Relaxed crystal structures

ErHCl (R-3m), relaxed in rev-vdW-DF2:
{"group": "R-3m", "cell": {"a": 3.685, "c": 26.982}, "sites": [["Er", "6c", 0, 0, 0.1171], ["H", "6c", 0, 0, 0.1971], ["Cl", "6c", 0, 0, 0.3882]]}

LaHCl (R-3m), relaxed in rev-vdW-DF2:
{"group": "R-3m", "cell": {"a": 4.073, "c": 27.707}, "sites": [["La", "6c", 0, 0, 0.1124], ["H", "6c", 0, 0, 0.1986], ["Cl", "6c", 0, 0, 0.3842]]}

YHBr (R-3m), relaxed in rev-vdW-DF2:
{"group": "R-3m", "cell": {"a": 3.801, "c": 28.724}, "sites": [["Y", "6c", 0, 0, 0.1192], ["H", "6c", 0, 0, 0.1959], ["Br", "6c", 0, 0, 0.3877]]}

YOCl (R-3m), relaxed in rev-vdW-DF2:
{"group": "R-3m", "cell": {"a": 3.786, "c": 27.852}, "sites": [["Y", "6c", 0, 0, 0.1153], ["O", "6c", 0, 0, 0.1971], ["Cl", "6c", 0, 0, 0.3865]]}

CsKO (R-3m), relaxed in rev-vdW-DF2:
{"group": "R-3m", "cell": {"a": 4.299, "c": 31.501}, "sites": [["O", "6c", 0, 0, 0.1049], ["K", "6c", 0, 0, 0.1971], ["Cs", "6c", 0, 0, 0.3911]]}

CsRbO (R-3m), relaxed in rev-vdW-DF2:
{"group": "R-3m", "cell": {"a": 4.232, "c": 35.709}, "sites": [["O", "6c", 0, 0, 0.0937], ["Rb", "6c", 0, 0, 0.2046], ["Cs", "6c", 0, 0, 0.385]]}

RbKO (R-3m), relaxed in rev-vdW-DF2:
{"group": "R-3m", "cell": {"a": 4.319, "c": 29.199}, "sites": [["O", "6c", 0, 0, 0.1005], ["K", "6c", 0, 0, 0.1995], ["Rb", "6c", 0, 0, 0.3899]]}

K2O (R-3m), relaxed in rev-vdW-DF2:
{"group": "R-3m", "cell": {"a": 4.242, "c": 28.301}, "sites": [["O", "6c", 0, 0, 0.0962], ["K", "6c", 0, 0, 0.2016], ["K", "6c", 0, 0, 0.3899]]}

Rb2O (R-3m), relaxed in rev-vdW-DF2:
{"group": "R-3m", "cell": {"a": 4.264, "c": 32.918}, "sites": [["O", "6c", 0, 0, 0.0888], ["Rb", "6c", 0, 0, 0.2071], ["Rb", "6c", 0, 0, 0.3829]]}
